Relaxed structures: PtGa with Al on 5 of 12 Ga sites

The cell and atoms relaxed within their starting symmetry. The learned potential PET-MAD chose the sites of any additives.

The crystal (Al5Ga7Pt12), relaxed in r2SCAN:
24
Lattice="6.931 -0.0004 0.0003 -3.4659 6.0021 0.0007 0.0004 0.0012 8.4911" pbc="T T T"
Pt 3.477 3.99 0.569
Al 3.469 0.012 0.803
Pt 5.862 0.625 1.663
Pt 1.749 1.767 1.687
Pt -0.682 3.615 1.687
Al 4.118 2.376 2.556
Ga 1.74 4.258 2.558
Ga -2.378 5.373 2.551
Pt 3.477 0.024 3.414
Ga -0.016 1.996 3.622
Pt 2.427 2.599 4.512
Pt -1.748 3.776 4.511
Pt 2.756 5.611 4.532
Ga 1.729 0.257 5.408
Al 4.549 1.384 5.395
Ga 0.633 4.377 5.407
Pt -0.022 1.992 6.26
Ga 3.475 4 6.45
Pt 2.812 1.597 7.359
Pt -1.053 4.613 7.391
Pt 1.737 5.809 7.369
Al 0.657 0.376 8.227
Al 5.203 2.246 8.233
Ga 1.082 3.361 8.231
